Relaxed crystal structures

NiC (P-3m1), relaxed in r2SCAN+rVV10:
{"group": "P-3m1", "cell": {"a": 2.448, "c": 15.557}, "sites": [["Ni", "2c", 0, 0, 0.1915], ["Ni", "2d", "1/3", "2/3", 0.0639], ["C", "2c", 0, 0, 0.3927], ["C", "2d", "1/3", "2/3", 0.6073]]}

NiC (R-3m), relaxed in r2SCAN+rVV10:
{"group": "R-3m", "cell": {"a": 2.481, "c": 40.066}, "sites": [["Ni", "6c", 0, 0, 0.3088], ["Ni", "6c", 0, 0, 0.0739], ["C", "6c", 0, 0, 0.1271], ["C", "6c", 0, 0, 0.4603]]}

NiC (Cmcm), relaxed in r2SCAN+rVV10:
{"group": "Cmcm", "cell": {"a": 2.768, "b": 9.728, "c": 2.444}, "sites": [["Ni", "4c", 0, 0.1597, 0.25], ["C", "4c", 0, 0.4611, 0.25]]}

NiC (F-43m), relaxed in r2SCAN+rVV10:
{"group": "F-43m", "cell": {"a": 4.299}, "sites": [["Ni", "4a", 0, 0, 0], ["C", "4c", 0.25, 0.25, 0.25]]}

NiC (P-3m1), relaxed in r2SCAN+rVV10:
{"group": "P-3m1", "cell": {"a": 2.46, "c": 57.477}, "sites": [["Ni", "2d", "1/3", "2/3", 0.0174], ["Ni", "2c", 0, 0, 0.0521], ["Ni", "2d", "1/3", "2/3", 0.9132], ["Ni", "2d", "1/3", "2/3", 0.1215], ["Ni", "2c", 0, 0, 0.1563], ["Ni", "2d", "1/3", "2/3", 0.8089], ["Ni", "2d", "1/3", "2/3", 0.2258], ["Ni", "2c", 0, 0, 0.2603], ["C", "2c", 0, 0, 0.2979], ["C", "2d", "1/3", "2/3", 0.7021], ["C", "2c", 0, 0, 0.3551], ["C", "2d", "1/3", "2/3", 0.3551], ["C", "2c", 0, 0, 0.413], ["C", "2d", "1/3", "2/3", 0.587], ["C", "2c", 0, 0, 0.471], ["C", "2d", "1/3", "2/3", 0.471]]}

NiC (P-3m1), relaxed in r2SCAN+rVV10:
{"group": "P-3m1", "cell": {"a": 2.459, "c": 72.11}, "sites": [["Ni", "2d", "1/3", "2/3", 0.0138], ["Ni", "2c", 0, 0, 0.0415], ["Ni", "2d", "1/3", "2/3", 0.9308], ["Ni", "2d", "1/3", "2/3", 0.0969], ["Ni", "2c", 0, 0, 0.1246], ["Ni", "2d", "1/3", "2/3", 0.8477], ["Ni", "2d", "1/3", "2/3", 0.18], ["Ni", "2c", 0, 0, 0.2078], ["Ni", "2d", "1/3", "2/3", 0.7645], ["Ni", "2d", "1/3", "2/3", 0.263], ["C", "2c", 0, 0, 0.293], ["C", "2d", "1/3", "2/3", 0.2931], ["C", "2c", 0, 0, 0.3383], ["C", "2d", "1/3", "2/3", 0.6617], ["C", "2c", 0, 0, 0.3844], ["C", "2d", "1/3", "2/3", 0.3844], ["C", "2c", 0, 0, 0.4306], ["C", "2d", "1/3", "2/3", 0.5694], ["C", "2c", 0, 0, 0.4769], ["C", "2d", "1/3", "2/3", 0.4769]]}
